Relaxed structures from a DFT study of an O vacancy near the interface of amorphous SiO2 on amorphous InGaZnO4

They can include metastable forms and reference structures, such as a clean host or a free molecule. Learned potentials proposed many of the starting structures, and made any amorphous part.

A periodic cell (Ga20In20O149Si35Zn20, charge +2), relaxed in r2SCAN:
244
Lattice="11 0 0 0 11 0 0 0 26.3236" pbc="T T T"
O 6.865 4.508 0.053
Si 9.268 10.034 0.097
O 4.708 10.241 0.064
O 7.575 9.924 0.162
O 9.706 0.518 0.398
O 6.671 1.857 0.398
O 4.596 3.73 0.522
O 1.503 7.454 0.518
Zn 8.793 2.118 0.603
Zn 0.394 5.77 0.593
Ga 6.245 0.119 0.717
O 2.141 2.468 0.742
O 2.056 10.382 0.822
In 5.351 5.777 0.881
O 9.482 6.045 0.958
O 6.53 7.49 1.164
O 9.946 9.034 1.211
In 8.53 7.571 1.865
Ga 0.901 8.714 1.88
Zn 2.995 3.851 1.958
In 1.894 0.974 2.207
O 9.05 3.197 2.179
O 1.049 4.712 2.188
O 6.05 10.769 2.494
O 4.3 5.383 2.668
Zn 4.632 9.344 2.686
O 2.74 8.432 2.822
Ga 10.692 3.587 2.864
O 10.993 7.46 3.081
O 6.008 2.84 3.168
O 0.736 10.219 3.156
O 0.455 1.998 3.344
O 3.512 10.908 3.33
O 3.145 2.522 3.445
Zn 7.86 2.482 3.478
Zn 3.681 6.967 3.735
O 8.147 8.539 3.674
Ga 5.564 4.515 3.773
O 7.024 5.636 3.92
Zn 0.827 5.888 3.871
Zn 7.412 10.288 3.854
In 5.028 1.2 3.993
Ga 2.262 9.795 4.135
O 8.559 0.826 4.251
O 5.144 8.208 4.285
O 10.373 4.508 4.508
In 10.653 0.595 4.666
In 9.971 8.166 4.75
O 2.422 6.136 4.943
Zn 6.843 7.405 4.891
Ga 2.563 2.207 5.174
O 6.181 10.89 5.28
O 1.747 0.563 5.418
O 4.78 4.584 5.444
In 8.419 4.941 5.37
O 7.307 3.153 5.584
O 2.662 9.009 5.717
O 10.543 9.83 5.759
O 4.267 1.879 5.918
O 8.603 6.963 5.852
Zn 5.038 9.312 5.971
O 0.191 7.021 6.107
O 10.111 1.854 6.337
O 1.881 3.554 6.296
Zn 10.881 3.661 6.331
Ga 3.177 4.981 6.29
In 7.913 1.23 6.356
Ga 1.907 7.508 6.484
Ga 5.66 3.521 6.727
O 6.244 7.957 6.947
O 9.458 4.782 7.294
In 2.034 10.491 7.251
O 3.032 6.401 7.442
Ga 10.012 6.637 7.508
O 8.184 10.536 7.526
O 6.156 1.843 7.621
Zn 10.052 9.823 7.622
O 4.281 10.153 7.572
Ga 4.529 0.978 7.657
O 6.603 4.923 7.665
O 4.021 3.907 7.89
Ga 7.531 8.853 7.903
O 2.768 1.258 8.237
O 1.577 8.649 8.196
Zn 10.364 1.671 8.345
O 9.227 8.134 8.301
Ga 2.402 3.041 8.427
Zn 5.685 6.618 8.361
O 0.32 0.005 8.473
O 8.514 2.248 8.485
Ga 7.986 4.061 8.597
O 0.565 3.252 8.754
O 0.381 6.169 8.77
Ga 6.847 1.48 9.416
In 2.302 6.973 9.39
O 4.369 7.646 9.478
O 6.868 9.103 9.62
O 5.071 0.719 9.704
Ga 10.796 4.691 9.658
Zn 4.852 4.123 9.811
In 4.785 9.621 9.761
O 6.643 3.314 9.932
O 8.961 4.931 9.936
Zn 0.937 9.651 9.951
O 3.143 3.065 10.23
O 6.308 6.136 10.413
O 3.498 5.583 10.568
O 2.848 10.141 10.734
O 7.718 0.725 10.88
In 3.157 1.15 10.938
In 8.415 9.607 10.891
O 10.356 10.357 10.856
O 1.387 8.045 11.075
Ga 7.954 5.911 11.204
O 0.55 5.016 11.323
Ga 4.798 6.76 11.298
O 9.815 2.553 11.408
Zn 2.38 4.294 11.512
O 8.986 7.373 11.669
Ga 10.614 0.929 11.833
In 7.785 2.737 11.787
O 1.304 1.636 11.959
O 4.794 8.543 12.009
O 5.757 2.56 12.354
In 0.173 6.965 12.37
Zn 10.606 3.891 12.61
O 7.657 4.707 12.579
In 2.722 8.992 12.72
O 7.614 9.52 12.827
O 3.638 1.143 13.027
O 4.604 5.757 13.046
O 9.94 0.093 13.409
O 2.478 4.208 13.442
O 2.224 6.913 13.363
Si 5.136 1.564 13.51
Ga 5.782 9.225 13.504
O 5.968 0.169 13.638
O 10.278 5.558 13.647
Zn 8.549 7.952 13.584
Zn 7.94 0.265 13.668
O 10.432 8.45 13.746
O 1.385 10.224 13.754
In 6.006 4.29 13.879
Si 3.15 5.662 13.867
In 1.925 2.066 13.976
O 8.226 2.15 13.979
O 10.862 2.734 14.12
Si 10.861 9.952 14.191
O 6.68 7.788 14.374
O 4.121 9.238 14.476
O 5.13 2.588 14.742
Si 9.466 2.614 14.954
Si 9.784 5.508 15.19
O 3.476 5.685 15.448
O 8.686 6.712 15.405
O 9.073 4.095 15.49
O 6.386 5.352 15.532
Si 7.031 6.785 15.626
O 10.419 10.152 15.758
O 2.066 2.028 15.958
Si 4.095 9.713 16.05
O 9.71 1.657 16.219
O 0.053 5.699 16.152
O 5.423 10.614 16.248
O 2.764 10.53 16.415
O 7.933 10.811 16.5
Si 9.521 0.127 16.698
O 4.455 3.755 17.008
Si 3.663 5.14 16.969
O 6.678 7.475 17.036
Si 2.483 0.989 17.091
O 4.235 8.485 17.073
Si 6.529 0.209 17.25
O 6.337 1.813 17.402
O 2.167 4.949 17.581
Si 0.672 5.543 17.622
O 3.813 1.406 17.922
Si 4.963 2.534 17.91
O 4.508 6.133 17.93
Si 5.279 7.542 17.868
O 1.337 0.852 18.218
O 9.888 0.005 18.259
O 0.685 7.03 18.264
O 10.729 4.587 18.547
O 6.445 10.559 18.728
Si 0.043 0.737 19.138
O 5.721 8.108 19.326
O 5.219 3.071 19.42
O 10.511 2.192 19.62
O 2.669 8.185 19.626
Si 1.266 7.389 19.713
Si 10.591 3.759 19.932
Si 5.875 9.629 19.915
O 4.372 10.013 20.41
O 2.853 3.626 20.508
O 1.583 6.01 20.504
O 0.327 10.925 20.485
O 0.225 8.292 20.552
Si 4.479 3.728 20.677
O 9.274 4.225 20.78
O 4.833 5.311 20.806
Si 3.363 8.87 20.934
Si 1.614 4.502 21.071
O 6.775 9.771 21.24
Si 0.619 9.634 21.388
O 4.066 7.699 21.812
O 2.186 9.561 21.796
O 4.914 2.97 22.032
Si 4.877 6.329 22.059
Si 8.838 3.946 22.323
O 6.426 6.689 22.339
O 7.519 3.035 22.436
O 1.75 4.655 22.677
O 10.778 9.697 22.74
Si 6.747 10.339 22.777
O 6.087 0.816 22.879
O 8.775 7.975 22.857
Si 6.103 2.418 22.969
O 10.162 3.332 23.022
O 8.546 5.351 23.147
Si 7.745 6.8 23.233
O 8.317 10.56 23.154
O 4.229 5.514 23.327
Si 9.378 9.384 23.434
O 6.045 9.302 23.78
Si 2.779 5.009 23.88
O 5.809 2.91 24.491
Si 10.525 3.347 24.616
O 2.231 6.305 24.705
O 2.868 3.644 24.765
O 7.42 6.86 24.831
O 0.673 2.245 24.875
O 9.653 9.31 25.02
O 2.958 0.874 25.143
O 2.773 9.045 25.066
O 10.865 4.831 25.218
O 9.059 3.103 25.308
Si 2.196 2.31 25.445
In 8.658 5.225 25.607
In 6.089 8.435 25.61
Si 2.678 7.526 25.679
Si 3.103 10.421 25.898
Si 5.924 3.189 26.08
O 4.237 7.216 26.126

A periodic cell (Ga20In20O149Si35Zn20, charge +2), relaxed in r2SCAN:
244
Lattice="11 0 0 0 11 0 0 0 26.3236" pbc="T T T"
O 6.88 4.594 0.076
O 4.356 7.428 0.068
Si 9.306 10.129 0.076
O 9.768 0.623 0.247
O 7.617 10.05 0.17
O 6.7 1.96 0.378
Zn 8.847 2.209 0.524
O 4.59 3.853 0.5
Zn 0.484 5.822 0.579
O 1.542 7.545 0.567
Ga 6.261 0.232 0.731
O 2.111 2.549 0.667
O 2.139 10.495 0.814
In 5.459 5.867 1.04
O 9.604 6.086 1.006
O 6.813 7.452 1.111
O 10.005 9.142 1.181
Zn 2.982 3.932 1.959
In 8.746 7.624 1.992
Ga 0.904 8.779 1.955
O 9.051 3.262 2.117
In 1.9 1.063 2.197
O 1.062 4.78 2.184
O 6.036 10.812 2.477
O 4.298 5.434 2.705
Zn 4.584 9.429 2.745
Ga 10.677 3.658 2.848
O 2.666 8.508 2.869
O 5.996 2.888 3.135
O 10.888 7.534 3.108
O 0.723 10.316 3.136
O 0.438 2.064 3.315
O 3.499 10.98 3.341
Zn 7.862 2.531 3.432
O 3.132 2.581 3.41
O 8.154 8.595 3.727
Ga 5.554 4.535 3.82
Zn 3.631 7.032 3.763
O 7.013 5.663 3.912
Zn 0.759 5.954 3.925
Zn 7.39 10.333 3.869
In 5.038 1.252 4.003
O 8.545 0.876 4.213
O 5.121 8.241 4.235
Ga 2.22 9.919 4.188
O 10.329 4.569 4.483
In 10.629 0.66 4.658
O 2.388 6.17 4.934
Zn 6.813 7.428 4.884
In 9.937 8.232 4.867
Ga 2.557 2.256 5.153
O 6.137 10.918 5.269
O 1.751 0.605 5.387
In 8.38 4.972 5.409
O 4.758 4.63 5.469
O 7.262 3.185 5.562
O 2.648 9.044 5.717
O 10.637 9.889 5.786
O 4.261 1.941 5.902
O 8.578 6.988 5.898
Zn 5.005 9.333 5.954
O 0.182 7.028 6.127
O 1.855 3.594 6.246
O 10.094 1.904 6.304
Zn 10.868 3.692 6.324
Ga 3.134 5.011 6.282
In 7.913 1.279 6.351
Ga 1.887 7.564 6.527
Ga 5.617 3.529 6.744
O 6.19 7.943 6.902
O 9.449 4.792 7.304
In 1.98 10.519 7.255
O 3 6.411 7.444
O 8.176 10.497 7.386
Ga 10.001 6.646 7.54
Ga 4.512 0.982 7.641
O 6.134 1.848 7.618
O 4.245 10.164 7.562
O 6.599 4.919 7.667
Zn 10.038 9.87 7.655
Ga 7.511 8.834 7.816
O 3.994 3.926 7.907
O 2.757 1.281 8.191
O 1.582 8.644 8.198
Zn 10.366 1.691 8.335
O 9.209 8.159 8.305
Zn 5.679 6.613 8.356
O 0.319 0.03 8.479
O 8.486 2.215 8.458
Ga 2.403 3.044 8.467
Ga 7.966 4.027 8.604
O 0.57 3.271 8.735
O 0.349 6.186 8.813
Ga 6.825 1.455 9.425
In 2.297 6.961 9.405
O 4.367 7.618 9.482
O 6.83 9.1 9.525
O 5.046 0.709 9.691
Ga 10.789 4.679 9.667
In 4.754 9.608 9.697
Zn 4.845 4.105 9.828
O 6.626 3.294 9.932
O 8.953 4.861 9.955
Zn 0.955 9.633 9.973
O 3.144 3.026 10.257
O 6.31 6.116 10.424
O 3.5 5.553 10.58
O 2.86 10.106 10.738
In 8.392 9.556 10.787
O 7.698 0.676 10.873
O 10.331 10.27 10.851
In 3.183 1.111 10.967
O 1.413 7.988 11.109
Ga 7.946 5.844 11.222
O 0.565 4.948 11.327
Ga 4.796 6.726 11.302
O 9.793 2.476 11.415
Zn 2.397 4.266 11.536
O 9.013 7.29 11.63
Ga 10.588 0.844 11.798
In 7.761 2.698 11.774
O 1.286 1.551 11.95
O 4.758 8.47 12.048
In 0.154 6.884 12.343
O 5.744 2.494 12.375
Zn 10.627 3.772 12.594
O 7.609 4.653 12.595
In 2.707 8.91 12.72
O 7.556 9.427 12.698
O 3.635 1.094 13.059
O 4.582 5.704 13.084
O 9.95 0.018 13.409
Zn 7.918 0.206 13.42
O 2.186 6.844 13.419
O 2.468 4.146 13.473
Zn 8.542 7.929 13.494
Ga 5.787 9.165 13.495
O 5.952 0.093 13.646
Si 5.143 1.508 13.55
O 10.197 5.446 13.579
O 10.422 8.358 13.746
O 1.394 10.129 13.8
In 1.91 1.991 13.945
In 5.965 4.202 13.892
Si 3.131 5.605 13.891
O 8.223 2.045 13.961
O 10.864 2.639 14.17
Si 10.852 9.865 14.171
O 6.759 7.779 14.424
O 4.136 9.128 14.528
O 5.144 2.494 14.812
Si 9.444 2.48 14.947
Si 9.75 5.364 15.118
O 9.052 3.963 15.51
O 6.356 5.316 15.53
O 3.448 5.63 15.493
O 8.726 6.578 15.476
Si 7.078 6.714 15.62
O 10.397 10.04 15.752
O 2.158 1.978 15.926
O 0.117 5.471 15.996
Si 4.124 9.632 16.072
O 9.641 1.533 16.258
O 5.431 10.569 16.26
O 2.787 10.439 16.485
O 7.941 10.627 16.738
Si 9.52 10.986 16.717
Si 3.672 5.111 17
Si 2.552 0.946 17.052
O 4.434 3.713 17.085
O 6.747 7.377 17.066
O 4.31 8.447 17.16
Si 6.505 0.111 17.313
O 6.395 1.732 17.439
Si 0.632 5.425 17.485
O 2.164 5.009 17.665
O 3.865 1.333 17.93
Si 5.008 2.461 17.888
Si 5.36 7.457 17.878
O 4.532 6.077 17.992
O 0.303 6.878 18.143
O 1.39 0.948 18.19
O 10.027 10.828 18.262
O 10.707 4.358 18.385
O 6.222 10.493 18.799
Si 0.159 0.596 19.097
O 5.298 2.955 19.421
O 5.804 7.962 19.38
O 2.365 8.052 19.391
Si 10.1 3.504 19.526
Si 0.885 7.369 19.536
O 10.458 2.002 19.657
Si 5.824 9.485 19.978
O 1.172 6.014 20.426
O 10.93 8.35 20.377
O 0.622 10.855 20.442
O 3.223 4.288 20.512
O 4.274 9.564 20.541
O 9.111 4.099 20.583
Si 4.763 3.726 20.688
Si 3.149 8.477 20.738
O 5.604 5.1 20.968
Si 2.445 5.493 21.215
O 3.652 6.87 21.345
Si 0.558 9.522 21.336
O 6.684 9.825 21.286
O 2.05 9.004 21.779
O 4.87 2.864 22.038
Si 5.116 6.164 22.059
Si 8.732 4.001 22.213
O 6.318 7.148 22.34
O 7.493 2.998 22.41
O 2.024 5.147 22.705
O 8.334 5.483 22.705
O 10.768 9.775 22.68
O 8.807 8.075 22.785
Si 6.743 10.371 22.833
O 10.125 3.573 22.903
O 6.05 0.819 23.001
Si 6.084 2.416 23.026
Si 7.737 6.936 23.135
O 8.329 10.647 23.097
O 4.489 5.492 23.389
Si 9.377 9.472 23.416
O 6.133 9.318 23.863
Si 3.003 5.095 24.01
O 5.82 3.017 24.497
Si 10.523 3.55 24.511
O 0.665 2.43 24.737
O 2.929 3.639 24.662
O 7.491 6.859 24.732
O 2.552 6.321 24.939
O 2.899 0.927 25.048
O 9.638 9.363 24.989
O 10.885 5.027 25.107
O 2.855 9.096 25.1
O 9.075 3.28 25.231
Si 2.165 2.364 25.383
In 8.672 5.354 25.714
In 6.226 8.504 25.715
Si 2.812 7.645 25.856
Si 3.153 10.524 25.88
Si 5.928 3.291 26.102
O 4.766 10.406 26.299

A periodic cell (Ga20In20O149Si35Zn20, charge +1, net moment 1 μB), relaxed in r2SCAN:
244
Lattice="11 0 0 0 11 0 0 0 26.3236" pbc="T T T"
O 6.865 4.604 0.062
O 4.344 7.444 0.069
Si 9.308 10.127 0.076
O 9.782 0.621 0.229
O 7.621 10.064 0.155
O 6.716 1.967 0.371
Zn 8.86 2.206 0.521
O 4.585 3.834 0.505
Zn 0.49 5.826 0.585
O 1.53 7.562 0.555
Ga 6.268 0.241 0.733
O 2.088 2.562 0.663
O 2.16 10.522 0.809
In 5.45 5.878 1.049
O 9.615 6.086 1.016
O 6.82 7.455 1.105
O 9.995 9.139 1.184
Zn 2.981 3.938 1.963
In 8.74 7.615 2.018
Ga 0.887 8.772 1.971
O 9.059 3.264 2.108
In 1.903 1.07 2.202
O 1.067 4.788 2.191
O 6.04 10.816 2.475
O 4.287 5.431 2.712
Zn 4.587 9.425 2.74
Ga 10.68 3.663 2.853
O 2.644 8.505 2.873
O 6.007 2.898 3.139
O 10.877 7.536 3.123
O 0.721 10.326 3.133
O 0.444 2.074 3.33
O 3.503 10.975 3.342
Zn 7.87 2.53 3.427
O 3.139 2.58 3.41
Ga 5.56 4.546 3.822
Zn 3.624 7.033 3.756
O 8.15 8.591 3.759
O 7.021 5.676 3.926
Zn 0.759 5.957 3.93
Zn 7.387 10.335 3.878
In 5.041 1.257 3.999
O 8.55 0.877 4.213
O 5.112 8.242 4.231
Ga 2.218 9.92 4.189
O 10.332 4.573 4.493
In 10.63 0.66 4.668
O 2.385 6.179 4.945
Zn 6.803 7.432 4.895
In 9.935 8.235 4.893
Ga 2.561 2.263 5.153
O 6.131 10.925 5.275
O 1.759 0.612 5.391
In 8.382 4.978 5.423
O 4.763 4.636 5.475
O 7.259 3.187 5.585
O 2.662 9.048 5.721
O 10.688 9.882 5.8
O 4.265 1.948 5.91
Zn 4.991 9.336 5.946
O 8.585 6.995 5.957
O 0.183 7.028 6.152
O 10.087 1.904 6.317
O 1.859 3.593 6.261
Zn 10.866 3.691 6.322
Ga 3.138 5.015 6.284
In 7.9 1.273 6.353
Ga 1.893 7.565 6.526
Ga 5.622 3.525 6.746
O 6.176 7.938 6.894
O 9.447 4.781 7.33
In 1.981 10.523 7.252
O 8.199 10.469 7.333
O 3.006 6.412 7.452
Ga 4.52 0.984 7.635
O 6.139 1.844 7.646
Ga 9.99 6.651 7.559
O 4.251 10.167 7.571
O 6.595 4.913 7.688
Zn 10.051 9.866 7.658
Ga 7.513 8.825 7.791
O 3.997 3.927 7.913
O 2.772 1.276 8.214
O 1.593 8.646 8.206
Zn 10.367 1.69 8.337
Zn 5.663 6.608 8.339
O 9.205 8.168 8.362
O 0.328 0.033 8.486
O 8.483 2.19 8.496
Ga 2.404 3.044 8.462
Ga 7.972 4.015 8.608
O 0.573 3.265 8.747
O 0.339 6.19 8.837
In 2.296 6.955 9.407
Ga 6.833 1.442 9.471
O 4.369 7.615 9.487
O 6.83 9.135 9.495
O 5.063 0.703 9.727
Ga 10.788 4.67 9.674
In 4.755 9.607 9.688
Zn 4.846 4.104 9.816
O 6.628 3.294 9.948
O 8.95 4.84 9.98
Zn 0.973 9.631 9.965
O 3.148 3.028 10.26
O 6.321 6.137 10.431
O 3.507 5.552 10.588
In 8.435 9.458 10.738
O 2.865 10.102 10.745
O 10.34 10.252 10.839
O 7.725 0.678 10.95
In 3.19 1.109 10.954
O 1.42 7.986 11.118
Ga 7.949 5.855 11.222
O 0.577 4.947 11.332
Ga 4.798 6.729 11.297
O 9.812 2.489 11.408
Zn 2.408 4.261 11.54
O 9.034 7.293 11.617
Ga 10.583 0.839 11.766
In 7.782 2.757 11.768
O 1.286 1.537 11.943
O 4.749 8.461 12.059
In 0.165 6.876 12.344
O 5.76 2.51 12.391
Zn 10.662 3.761 12.599
O 7.606 4.691 12.618
O 7.535 9.389 12.637
In 2.703 8.914 12.715
O 3.644 1.103 13.055
O 4.575 5.699 13.095
Zn 7.897 0.235 13.191
O 9.94 0.017 13.379
O 2.179 6.843 13.435
O 2.459 4.141 13.482
Zn 8.543 7.947 13.486
Ga 5.793 9.167 13.483
O 5.959 0.089 13.623
Si 5.154 1.508 13.55
O 10.2 5.439 13.579
O 10.42 8.36 13.738
O 1.389 10.138 13.805
In 1.905 1.962 13.935
O 8.221 2.039 13.922
In 5.957 4.201 13.898
Si 3.123 5.601 13.895
O 10.865 2.626 14.177
Si 10.839 9.874 14.151
O 6.777 7.802 14.445
O 4.138 9.133 14.528
O 5.153 2.481 14.825
Si 9.428 2.462 14.922
Si 9.744 5.347 15.113
O 9.038 3.947 15.492
O 6.346 5.329 15.532
O 3.438 5.63 15.501
O 8.73 6.563 15.489
Si 7.085 6.716 15.625
O 10.381 10.041 15.734
O 2.165 1.971 15.919
O 0.111 5.442 15.997
Si 4.128 9.635 16.068
O 9.61 1.526 16.246
O 5.425 10.584 16.255
O 2.788 10.433 16.498
Si 9.505 10.979 16.703
O 7.934 10.607 16.769
Si 2.557 0.946 17.05
Si 3.671 5.112 17.002
O 4.439 3.718 17.088
O 6.757 7.368 17.08
O 4.323 8.451 17.156
Si 6.498 0.112 17.315
O 6.4 1.734 17.445
Si 0.63 5.41 17.483
O 2.163 5.002 17.671
O 3.868 1.337 17.93
Si 5.012 2.463 17.887
Si 5.365 7.457 17.88
O 4.526 6.081 17.995
O 0.299 6.866 18.136
O 1.396 0.962 18.19
O 10.04 10.82 18.243
O 10.71 4.343 18.388
O 6.195 10.498 18.799
Si 0.161 0.59 19.085
O 5.3 2.957 19.421
O 5.801 7.963 19.383
O 2.359 8.05 19.383
Si 10.094 3.489 19.524
Si 0.881 7.362 19.527
O 10.45 1.987 19.656
Si 5.815 9.486 19.979
O 1.171 6.009 20.417
O 10.923 8.341 20.367
O 0.626 10.842 20.427
O 3.22 4.285 20.508
O 4.265 9.56 20.545
O 9.098 4.084 20.572
Si 4.761 3.725 20.689
Si 3.142 8.469 20.733
O 5.601 5.101 20.963
Si 2.443 5.49 21.211
O 3.647 6.867 21.334
Si 0.55 9.513 21.327
O 6.683 9.833 21.278
O 2.039 8.991 21.773
O 4.866 2.863 22.037
Si 5.115 6.166 22.056
Si 8.724 4.006 22.207
O 6.313 7.154 22.33
O 7.487 3.001 22.409
O 2.018 5.15 22.698
O 8.324 5.495 22.661
O 10.761 9.777 22.668
O 8.803 8.081 22.773
Si 6.743 10.373 22.83
O 10.119 3.587 22.894
O 6.048 0.821 22.992
Si 6.079 2.417 23.029
Si 7.735 6.94 23.127
O 8.329 10.651 23.09
O 4.482 5.494 23.38
Si 9.373 9.473 23.415
O 6.137 9.314 23.851
Si 2.993 5.115 24.01
O 5.812 3.014 24.497
Si 10.523 3.564 24.505
O 0.666 2.441 24.715
O 2.921 3.664 24.668
O 7.494 6.854 24.72
O 2.547 6.36 24.91
O 2.901 0.951 25.035
O 9.642 9.361 24.984
O 10.895 5.037 25.098
O 2.854 9.122 25.093
O 9.079 3.288 25.225
Si 2.159 2.38 25.382
In 8.668 5.36 25.735
In 6.222 8.513 25.718
Si 2.804 7.67 25.852
Si 3.163 10.55 25.872
Si 5.925 3.291 26.106
O 4.779 10.434 26.269

A periodic cell (Ga20In20O149Si35Zn20, charge +1, net moment 1 μB), relaxed in r2SCAN:
244
Lattice="11 0 0 0 11 0 0 0 26.3236" pbc="T T T"
O 4.289 7.351 0.004
Si 9.284 9.993 0.035
O 9.777 0.488 0.06
O 6.951 4.516 0.096
O 7.599 9.957 0.125
O 6.772 1.872 0.382
Zn 8.928 2.087 0.467
O 4.659 3.753 0.477
Zn 0.477 5.802 0.583
O 1.496 7.563 0.583
Ga 6.29 0.151 0.73
O 2.16 2.541 0.724
O 2.256 10.527 0.833
O 9.591 6.073 0.931
In 5.437 5.792 0.982
O 6.755 7.403 1.065
O 9.959 9.09 1.216
O 9.102 3.175 2.038
Zn 2.962 3.922 2.021
In 8.674 7.543 1.983
Ga 0.847 8.706 2.011
In 1.95 1.031 2.236
O 1.054 4.762 2.191
O 6.024 10.764 2.474
O 4.284 5.382 2.68
Ga 10.689 3.611 2.834
Zn 4.582 9.379 2.774
O 2.635 8.46 2.894
O 6.01 2.854 3.133
O 10.847 7.465 3.121
O 0.723 10.281 3.131
O 0.455 2.026 3.319
Zn 7.872 2.47 3.329
O 3.147 2.551 3.449
O 3.513 10.933 3.397
O 8.119 8.546 3.723
Ga 5.559 4.508 3.807
Zn 3.626 6.981 3.751
O 7.016 5.64 3.894
Zn 7.389 10.298 3.868
In 5.048 1.229 4.027
Zn 0.739 5.911 3.957
O 8.541 0.854 4.186
Ga 2.209 9.873 4.202
O 5.101 8.196 4.266
O 10.319 4.51 4.473
In 10.619 0.632 4.659
O 2.381 6.136 4.941
Zn 6.797 7.393 4.902
In 9.9 8.195 4.864
Ga 2.553 2.226 5.185
O 6.152 10.895 5.284
O 1.733 0.582 5.406
In 8.374 4.928 5.391
O 4.753 4.605 5.458
O 7.232 3.164 5.595
O 2.654 9.023 5.74
O 10.628 9.851 5.769
O 4.254 1.911 5.928
O 8.564 6.942 5.913
Zn 4.994 9.316 5.973
O 0.172 6.997 6.12
In 7.886 1.254 6.34
O 10.069 1.873 6.309
O 1.846 3.568 6.283
Zn 10.852 3.657 6.324
Ga 3.137 4.994 6.291
Ga 1.874 7.541 6.527
Ga 5.621 3.521 6.748
O 6.189 7.947 6.925
O 9.438 4.762 7.309
In 1.987 10.506 7.268
O 3.002 6.403 7.45
O 8.186 10.497 7.409
Ga 9.979 6.623 7.531
O 6.127 1.836 7.646
Zn 10.045 9.839 7.636
O 4.245 10.164 7.589
Ga 4.502 0.983 7.668
O 6.577 4.92 7.684
Ga 7.509 8.839 7.841
O 3.986 3.917 7.907
O 2.747 1.272 8.228
O 1.56 8.632 8.197
Zn 10.342 1.671 8.337
Zn 5.658 6.617 8.349
O 9.203 8.142 8.309
O 0.308 0.014 8.476
O 8.475 2.219 8.492
Ga 2.38 3.043 8.459
Ga 7.964 4.037 8.599
O 0.548 3.248 8.768
O 0.34 6.17 8.806
Ga 6.819 1.477 9.445
In 2.28 6.962 9.402
O 4.35 7.638 9.489
O 6.832 9.14 9.549
O 5.04 0.726 9.736
Ga 10.776 4.673 9.675
In 4.751 9.626 9.721
Zn 4.827 4.123 9.815
O 6.611 3.32 9.944
O 8.939 4.881 9.961
Zn 0.937 9.659 9.966
O 3.127 3.053 10.259
O 6.309 6.156 10.422
O 3.493 5.574 10.595
In 8.393 9.625 10.797
O 2.843 10.139 10.757
O 7.693 0.731 10.922
O 10.337 10.327 10.878
In 3.17 1.144 10.981
O 1.396 8.021 11.095
Ga 7.943 5.892 11.21
O 0.552 4.992 11.337
Ga 4.792 6.762 11.287
O 9.795 2.54 11.435
Zn 2.377 4.283 11.539
O 9.008 7.332 11.642
Ga 10.596 0.911 11.804
In 7.76 2.768 11.765
O 1.29 1.615 11.988
O 4.766 8.518 12.033
In 0.136 6.937 12.331
O 5.746 2.558 12.4
Zn 10.615 3.845 12.614
O 7.622 4.715 12.607
In 2.698 8.954 12.692
O 7.564 9.493 12.717
O 3.628 1.154 13.088
O 4.59 5.755 13.082
O 9.948 0.097 13.419
Zn 7.921 0.293 13.425
O 2.187 6.894 13.402
O 2.477 4.192 13.487
Zn 8.528 7.979 13.495
Ga 5.789 9.228 13.474
Si 5.139 1.566 13.565
O 10.219 5.524 13.626
O 5.958 0.157 13.662
O 10.41 8.422 13.736
O 1.394 10.179 13.783
In 5.971 4.254 13.89
Si 3.134 5.662 13.872
In 1.911 2.044 13.994
O 8.231 2.147 13.992
O 10.879 2.732 14.186
Si 10.851 9.926 14.151
O 6.729 7.835 14.422
O 4.129 9.205 14.496
O 5.139 2.545 14.831
Si 9.461 2.584 14.962
Si 9.761 5.48 15.161
O 6.356 5.367 15.535
O 3.448 5.713 15.476
O 8.698 6.669 15.49
O 9.104 4.061 15.568
Si 7.048 6.78 15.624
O 10.414 10.108 15.736
O 2.028 1.996 16.012
Si 4.098 9.687 16.041
O 0.098 5.693 16.067
O 9.677 1.626 16.261
O 5.386 10.635 16.284
O 2.772 10.496 16.462
O 7.914 10.754 16.543
Si 9.501 0.068 16.644
O 4.464 3.772 17.026
Si 3.676 5.154 16.96
Si 2.495 0.957 17.108
O 6.69 7.441 17.068
O 4.243 8.478 17.103
Si 6.523 0.186 17.253
O 6.366 1.8 17.459
Si 0.699 5.546 17.516
O 2.178 4.939 17.608
Si 4.975 2.529 17.865
Si 5.29 7.524 17.866
O 3.812 1.426 17.961
O 4.495 6.122 17.982
O 0.638 6.992 18.247
O 9.905 10.881 18.207
O 1.396 0.763 18.299
O 10.693 4.539 18.405
O 6.415 10.542 18.742
Si 0.044 0.576 19.089
O 5.241 3.128 19.404
O 5.707 8.068 19.353
O 10.47 2.079 19.513
Si 10.137 3.585 19.489
Si 1.24 7.299 19.696
O 2.674 8.035 19.693
Si 5.861 9.596 19.909
O 1.476 5.795 20.34
O 4.345 9.967 20.404
O 0.215 10.829 20.488
O 2.818 3.427 20.623
O 9.207 4.118 20.632
O 0.232 8.178 20.587
Si 4.461 3.512 20.713
Si 3.335 8.847 20.948
O 4.221 5.271 21.046
Si 2.485 4.919 21.179
O 6.757 9.762 21.228
Si 0.572 9.557 21.404
O 2.149 9.561 21.76
O 4.015 7.711 21.911
O 5.09 2.978 22.053
O 6.439 6.558 22.1
Si 4.861 6.395 22.226
Si 8.905 3.877 22.263
O 7.666 2.865 22.404
O 2.095 5.026 22.704
O 8.734 7.926 22.719
O 10.768 9.594 22.767
Si 6.759 10.266 22.787
O 6.102 0.754 22.93
O 10.309 3.411 22.889
O 8.558 5.317 22.893
Si 6.246 2.347 23.032
Si 7.739 6.72 23.093
O 8.332 10.494 23.141
Si 9.345 9.274 23.428
O 4.454 5.642 23.595
O 6.087 9.153 23.72
Si 2.96 5.136 24.09
O 5.955 2.939 24.491
Si 10.609 3.449 24.527
O 2.95 3.682 24.748
O 7.386 6.737 24.666
O 0.75 2.343 24.797
O 2.358 6.373 24.906
O 9.561 9.096 25.004
O 3.016 0.956 25.069
O 10.94 4.931 25.111
O 2.828 9.112 25.098
O 9.13 3.183 25.173
Si 2.245 2.36 25.447
In 8.699 5.275 25.646
In 6.174 8.436 25.648
Si 2.745 7.657 25.848
Si 3.214 10.524 25.872
Si 6.015 3.212 26.112
O 4.838 10.339 26.207
